Relaxed structures from a DFT study of SiMe2Cl2 adsorbed on Ru(0001), with a full layer of H in fcc hollows

They can include metastable forms and reference structures, such as a clean host or a free molecule. Learned potentials proposed many of the starting structures, and made any amorphous part.

A slab (C2Cl2H22Ru64Si), relaxed in r2SCAN+rVV10 with the first 32 atoms held:
91
Lattice="10.788 0 0 -5.394 9.3427 0 0 0 28" pbc="T T F"
Ru 0 1.557 5
Ru 2.697 1.557 5
Ru 5.394 1.557 5
Ru 8.091 1.557 5
Ru -1.349 3.893 5
Ru 1.349 3.893 5
Ru 4.045 3.893 5
Ru 6.743 3.893 5
Ru -2.697 6.229 5
Ru 0 6.229 5
Ru 2.697 6.229 5
Ru 5.394 6.229 5
Ru -4.045 8.564 5
Ru -1.349 8.564 5
Ru 1.349 8.564 5
Ru 4.045 8.564 5
Ru 1.349 0.779 7.126
Ru 4.045 0.779 7.126
Ru 6.743 0.779 7.126
Ru 9.44 0.779 7.126
Ru 0 3.114 7.126
Ru 2.697 3.114 7.126
Ru 5.394 3.114 7.126
Ru 8.091 3.114 7.126
Ru -1.349 5.45 7.126
Ru 1.349 5.45 7.126
Ru 4.045 5.45 7.126
Ru 6.743 5.45 7.126
Ru -2.697 7.786 7.126
Ru 0 7.786 7.126
Ru 2.697 7.786 7.126
Ru 5.394 7.786 7.126
Ru 0.005 1.554 9.233
Ru 2.702 1.554 9.233
Ru 5.399 1.554 9.231
Ru 8.097 1.554 9.232
Ru -1.343 3.891 9.23
Ru 1.354 3.89 9.233
Ru 4.05 3.89 9.234
Ru 6.748 3.891 9.231
Ru -2.692 6.226 9.233
Ru 0.005 6.226 9.232
Ru 2.702 6.226 9.234
Ru 5.399 6.225 9.232
Ru -4.04 8.561 9.23
Ru -1.344 8.561 9.233
Ru 1.353 8.561 9.23
Ru 4.051 8.562 9.233
Ru 1.356 0.773 11.337
Ru 4.053 0.774 11.338
Ru 6.75 0.772 11.336
Ru 9.448 0.774 11.338
Ru 0.007 3.111 11.337
Ru 2.705 3.112 11.336
Ru 5.4 3.111 11.336
Ru 8.101 3.111 11.336
Ru -1.34 5.445 11.337
Ru 1.357 5.445 11.338
Ru 4.052 5.444 11.336
Ru 6.75 5.446 11.338
Ru -2.691 7.782 11.338
Ru 0.009 7.781 11.337
Ru 2.704 7.782 11.337
Ru 5.403 7.782 11.337
H -1.339 2.331 12.374
H 1.345 2.322 12.362
H 4.065 2.326 12.369
H 6.758 2.327 12.363
H -2.688 4.665 12.375
H 0.013 4.664 12.376
H 2.697 4.671 12.369
H 5.412 4.66 12.369
H -4.039 6.998 12.376
H -1.338 7.001 12.372
H 1.362 6.999 12.376
H 4.056 7.017 12.362
H -5.383 9.336 12.374
H -2.686 9.342 12.376
H 0.01 9.338 12.375
H 2.706 9.337 12.374
H 5.642 2.98 14.386
Cl 2.401 2.905 15.191
Cl 4.042 5.801 15.189
C 5.568 3.023 15.474
H 5.574 2 15.856
H 6.449 3.546 15.853
Si 4.026 3.898 15.984
C 3.79 4.033 17.812
H 2.863 4.558 18.044
H 3.745 3.039 18.262
H 4.619 4.582 18.262

A slab (C2Cl2H22Ru64Si), relaxed in r2SCAN+rVV10 with the first 32 atoms held:
91
Lattice="10.788 0 0 -5.394 9.3427 0 0 0 28" pbc="T T F"
Ru 0 1.557 5
Ru 2.697 1.557 5
Ru 5.394 1.557 5
Ru 8.091 1.557 5
Ru -1.349 3.893 5
Ru 1.349 3.893 5
Ru 4.045 3.893 5
Ru 6.743 3.893 5
Ru -2.697 6.229 5
Ru 0 6.229 5
Ru 2.697 6.229 5
Ru 5.394 6.229 5
Ru -4.045 8.564 5
Ru -1.349 8.564 5
Ru 1.349 8.564 5
Ru 4.045 8.564 5
Ru 1.349 0.779 7.126
Ru 4.045 0.779 7.126
Ru 6.743 0.779 7.126
Ru 9.44 0.779 7.126
Ru 0 3.114 7.126
Ru 2.697 3.114 7.126
Ru 5.394 3.114 7.126
Ru 8.091 3.114 7.126
Ru -1.349 5.45 7.126
Ru 1.349 5.45 7.126
Ru 4.045 5.45 7.126
Ru 6.743 5.45 7.126
Ru -2.697 7.786 7.126
Ru 0 7.786 7.126
Ru 2.697 7.786 7.126
Ru 5.394 7.786 7.126
Ru 0.005 1.554 9.234
Ru 2.701 1.554 9.234
Ru 5.399 1.555 9.231
Ru 8.096 1.555 9.231
Ru -1.344 3.89 9.232
Ru 1.353 3.89 9.232
Ru 4.051 3.89 9.23
Ru 6.747 3.89 9.234
Ru -2.692 6.226 9.232
Ru 0.005 6.225 9.231
Ru 2.702 6.226 9.232
Ru 5.4 6.226 9.23
Ru -4.04 8.562 9.234
Ru -1.344 8.561 9.232
Ru 1.354 8.562 9.233
Ru 4.05 8.561 9.233
Ru 1.357 0.775 11.337
Ru 4.051 0.774 11.337
Ru 6.752 0.775 11.336
Ru 9.447 0.775 11.337
Ru 0.007 3.11 11.338
Ru 2.704 3.109 11.336
Ru 5.403 3.111 11.338
Ru 8.1 3.109 11.338
Ru -1.341 5.446 11.337
Ru 1.354 5.447 11.336
Ru 4.055 5.447 11.336
Ru 6.749 5.447 11.338
Ru -2.69 7.781 11.338
Ru 0.008 7.78 11.336
Ru 2.705 7.781 11.338
Ru 5.402 7.781 11.337
H -1.334 2.329 12.377
H 1.359 2.347 12.368
H 4.055 2.33 12.37
H 6.751 2.33 12.375
H -2.687 4.666 12.372
H 0.011 4.665 12.375
H 2.707 4.673 12.363
H 5.403 4.663 12.375
H -4.035 7.007 12.376
H -1.338 7.002 12.375
H 1.358 7.001 12.375
H 4.056 7 12.374
H -2.675 9.329 12.37
H 0.015 9.334 12.365
H 2.706 9.338 12.374
H 5.387 9.327 12.361
H 4.298 0.682 14.435
H 2.789 3.442 14.422
Cl 1.006 0.677 15.117
C 4.158 0.635 15.518
C 2.667 3.357 15.505
H 1.736 3.853 15.786
H -1.32 8.93 15.808
H 5.042 1.06 15.999
Si 2.646 1.579 15.999
H 3.497 3.878 15.988
Cl 2.393 1.45 18.036

A slab (C2Cl2H22Ru64Si), relaxed in r2SCAN+rVV10 with the first 32 atoms held:
91
Lattice="10.788 0 0 -5.394 9.3427 0 0 0 28" pbc="T T F"
Ru 0 1.557 5
Ru 2.697 1.557 5
Ru 5.394 1.557 5
Ru 8.091 1.557 5
Ru -1.349 3.893 5
Ru 1.349 3.893 5
Ru 4.045 3.893 5
Ru 6.743 3.893 5
Ru -2.697 6.229 5
Ru 0 6.229 5
Ru 2.697 6.229 5
Ru 5.394 6.229 5
Ru -4.045 8.564 5
Ru -1.349 8.564 5
Ru 1.349 8.564 5
Ru 4.045 8.564 5
Ru 1.349 0.779 7.126
Ru 4.045 0.779 7.126
Ru 6.743 0.779 7.126
Ru 9.44 0.779 7.126
Ru 0 3.114 7.126
Ru 2.697 3.114 7.126
Ru 5.394 3.114 7.126
Ru 8.091 3.114 7.126
Ru -1.349 5.45 7.126
Ru 1.349 5.45 7.126
Ru 4.045 5.45 7.126
Ru 6.743 5.45 7.126
Ru -2.697 7.786 7.126
Ru 0 7.786 7.126
Ru 2.697 7.786 7.126
Ru 5.394 7.786 7.126
Ru 0.005 1.554 9.234
Ru 2.701 1.554 9.234
Ru 5.399 1.555 9.231
Ru 8.096 1.555 9.231
Ru -1.344 3.89 9.231
Ru 1.354 3.891 9.232
Ru 4.051 3.89 9.231
Ru 6.748 3.89 9.233
Ru -2.692 6.226 9.231
Ru 0.005 6.225 9.232
Ru 2.702 6.226 9.233
Ru 5.399 6.225 9.231
Ru -4.04 8.562 9.234
Ru -1.343 8.562 9.232
Ru 1.354 8.562 9.232
Ru 4.05 8.561 9.233
Ru 1.356 0.775 11.337
Ru 4.052 0.774 11.337
Ru 6.751 0.775 11.337
Ru 9.447 0.775 11.338
Ru 0.008 3.11 11.338
Ru 2.704 3.111 11.337
Ru 5.402 3.111 11.337
Ru 8.1 3.11 11.338
Ru -1.341 5.444 11.336
Ru 1.356 5.446 11.338
Ru 4.054 5.445 11.337
Ru 6.75 5.445 11.337
Ru -2.69 7.782 11.337
Ru 0.009 7.781 11.336
Ru 2.705 7.782 11.338
Ru 5.401 7.782 11.337
H -1.334 2.328 12.376
H 1.36 2.349 12.366
H 4.051 2.333 12.369
H 6.751 2.329 12.374
H -2.687 4.667 12.374
H 0.009 4.666 12.374
H 2.707 4.665 12.374
H 5.406 4.665 12.375
H -4.039 7.004 12.37
H -1.333 7 12.368
H 1.357 7.002 12.374
H 4.056 7.001 12.374
H -2.675 9.331 12.37
H 0.014 9.334 12.369
H 2.707 9.338 12.374
H 5.388 9.326 12.365
H 4.294 0.944 14.432
H -2.618 7.525 14.438
Cl 0.993 0.956 15.113
C 4.146 1.004 15.514
C -2.736 7.621 15.52
H 4.057 2.055 15.79
H -3.664 7.126 15.809
Si 2.634 0.062 16
H 5.029 0.589 16.006
H -1.903 7.107 16.004
Cl 2.379 0.206 18.035

A slab (C2Cl2H22Ru64Si), relaxed in rev-vdW-DF2 with the first 32 atoms held:
91
Lattice="10.8452 0 0 -5.4226 9.3922 0 0 0 28.1484" pbc="T T F"
Ru 0 1.565 5.027
Ru 2.711 1.565 5.027
Ru 5.423 1.565 5.027
Ru 8.134 1.565 5.027
Ru -1.356 3.914 5.027
Ru 1.356 3.914 5.027
Ru 4.066 3.914 5.027
Ru 6.779 3.914 5.027
Ru -2.711 6.262 5.027
Ru 0 6.262 5.027
Ru 2.711 6.262 5.027
Ru 5.423 6.262 5.027
Ru -4.066 8.609 5.027
Ru -1.356 8.609 5.027
Ru 1.356 8.609 5.027
Ru 4.066 8.609 5.027
Ru 1.356 0.783 7.164
Ru 4.066 0.783 7.164
Ru 6.779 0.783 7.164
Ru 9.49 0.783 7.164
Ru 0 3.131 7.164
Ru 2.711 3.131 7.164
Ru 5.423 3.131 7.164
Ru 8.134 3.131 7.164
Ru -1.356 5.479 7.164
Ru 1.356 5.479 7.164
Ru 4.066 5.479 7.164
Ru 6.779 5.479 7.164
Ru -2.711 7.827 7.164
Ru 0 7.827 7.164
Ru 2.711 7.827 7.164
Ru 5.423 7.827 7.164
Ru 0.005 1.562 9.281
Ru 2.717 1.563 9.281
Ru 5.427 1.562 9.28
Ru 8.139 1.562 9.281
Ru -1.351 3.911 9.279
Ru 1.361 3.911 9.281
Ru 4.072 3.911 9.281
Ru 6.784 3.911 9.28
Ru -2.706 6.259 9.281
Ru 0.005 6.259 9.28
Ru 2.716 6.259 9.281
Ru 5.428 6.259 9.28
Ru -4.061 8.607 9.279
Ru -1.351 8.607 9.281
Ru 1.36 8.607 9.279
Ru 4.072 8.607 9.281
Ru 1.363 0.778 11.396
Ru 4.074 0.779 11.396
Ru 6.785 0.777 11.395
Ru 9.497 0.779 11.397
Ru 0.007 3.127 11.396
Ru 2.719 3.129 11.394
Ru 5.428 3.128 11.394
Ru 8.142 3.128 11.395
Ru -1.348 5.474 11.396
Ru 1.363 5.475 11.396
Ru 4.073 5.474 11.394
Ru 6.785 5.475 11.396
Ru -2.705 7.824 11.397
Ru 0.008 7.823 11.396
Ru 2.718 7.823 11.396
Ru 5.43 7.823 11.396
H -1.347 2.344 12.442
H 1.355 2.338 12.433
H 4.082 2.341 12.437
H 6.791 2.341 12.433
H -2.703 4.69 12.442
H 0.012 4.69 12.443
H 2.713 4.696 12.438
H 5.437 4.687 12.437
H -4.061 7.036 12.443
H -1.346 7.039 12.44
H 1.367 7.037 12.443
H 4.076 7.05 12.433
H -5.413 9.387 12.442
H -2.701 9.391 12.443
H 0.009 9.388 12.442
H 2.72 9.387 12.442
H 5.635 2.959 14.48
Cl 2.378 2.967 15.323
Cl 4.108 5.834 15.321
C 5.57 2.997 15.577
H 5.548 1.964 15.957
H 6.474 3.496 15.958
Si 4.049 3.915 16.112
C 3.832 4.048 17.953
H 2.915 4.601 18.198
H 3.764 3.046 18.401
H 4.687 4.576 18.4

A slab (C2Cl2H22Ru64Si), relaxed in vdW-DF2 with the first 32 atoms held:
91
Lattice="11.1785 0 0 -5.5893 9.6809 0 0 0 29.0136" pbc="T T F"
Ru 0 1.613 5.181
Ru 2.795 1.613 5.181
Ru 5.589 1.613 5.181
Ru 8.384 1.613 5.181
Ru -1.398 4.034 5.181
Ru 1.398 4.034 5.181
Ru 4.191 4.034 5.181
Ru 6.987 4.034 5.181
Ru -2.795 6.455 5.181
Ru 0 6.455 5.181
Ru 2.795 6.455 5.181
Ru 5.589 6.455 5.181
Ru -4.191 8.874 5.181
Ru -1.398 8.874 5.181
Ru 1.398 8.874 5.181
Ru 4.191 8.874 5.181
Ru 1.398 0.807 7.384
Ru 4.191 0.807 7.384
Ru 6.987 0.807 7.384
Ru 9.782 0.807 7.384
Ru 0 3.227 7.384
Ru 2.795 3.227 7.384
Ru 5.589 3.227 7.384
Ru 8.384 3.227 7.384
Ru -1.398 5.647 7.384
Ru 1.398 5.647 7.384
Ru 4.191 5.647 7.384
Ru 6.987 5.647 7.384
Ru -2.795 8.068 7.384
Ru 0 8.068 7.384
Ru 2.795 8.068 7.384
Ru 5.589 8.068 7.384
Ru 0.006 1.61 9.567
Ru 2.8 1.61 9.566
Ru 5.595 1.61 9.565
Ru 8.39 1.61 9.566
Ru -1.392 4.031 9.565
Ru 1.403 4.031 9.567
Ru 4.197 4.031 9.566
Ru 6.993 4.031 9.565
Ru -2.789 6.452 9.567
Ru 0.005 6.451 9.565
Ru 2.8 6.451 9.566
Ru 5.595 6.451 9.565
Ru -4.186 8.871 9.565
Ru -1.392 8.871 9.567
Ru 1.402 8.871 9.565
Ru 4.198 8.872 9.567
Ru 1.404 0.803 11.747
Ru 4.198 0.803 11.747
Ru 6.993 0.802 11.746
Ru 9.788 0.803 11.748
Ru 0.006 3.224 11.747
Ru 2.801 3.225 11.744
Ru 5.594 3.224 11.744
Ru 8.391 3.224 11.746
Ru -1.39 5.643 11.747
Ru 1.404 5.644 11.747
Ru 4.197 5.643 11.744
Ru 6.993 5.644 11.747
Ru -2.79 8.065 11.748
Ru 0.007 8.064 11.747
Ru 2.8 8.064 11.747
Ru 5.596 8.064 11.747
H 2.802 0 12.771
H -1.392 2.417 12.77
H 1.395 2.412 12.762
H 4.205 2.415 12.766
H 6.994 2.416 12.764
H -2.79 4.837 12.771
H 0.008 4.836 12.771
H 2.795 4.841 12.763
H 5.6 4.832 12.765
H -4.188 7.254 12.772
H -1.391 7.257 12.768
H 1.405 7.256 12.771
H 4.198 7.268 12.761
H -5.583 9.677 12.77
H 0.006 9.678 12.771
H 2.8 9.678 12.77
H 5.785 3.175 14.95
Cl 2.492 3.121 15.774
Cl 4.185 6.06 15.761
C 5.713 3.224 16.037
H 5.713 2.203 16.427
H 6.598 3.743 16.415
Si 4.16 4.121 16.567
C 3.938 4.258 18.422
H 3.018 4.79 18.664
H 3.891 3.263 18.871
H 4.778 4.8 18.863
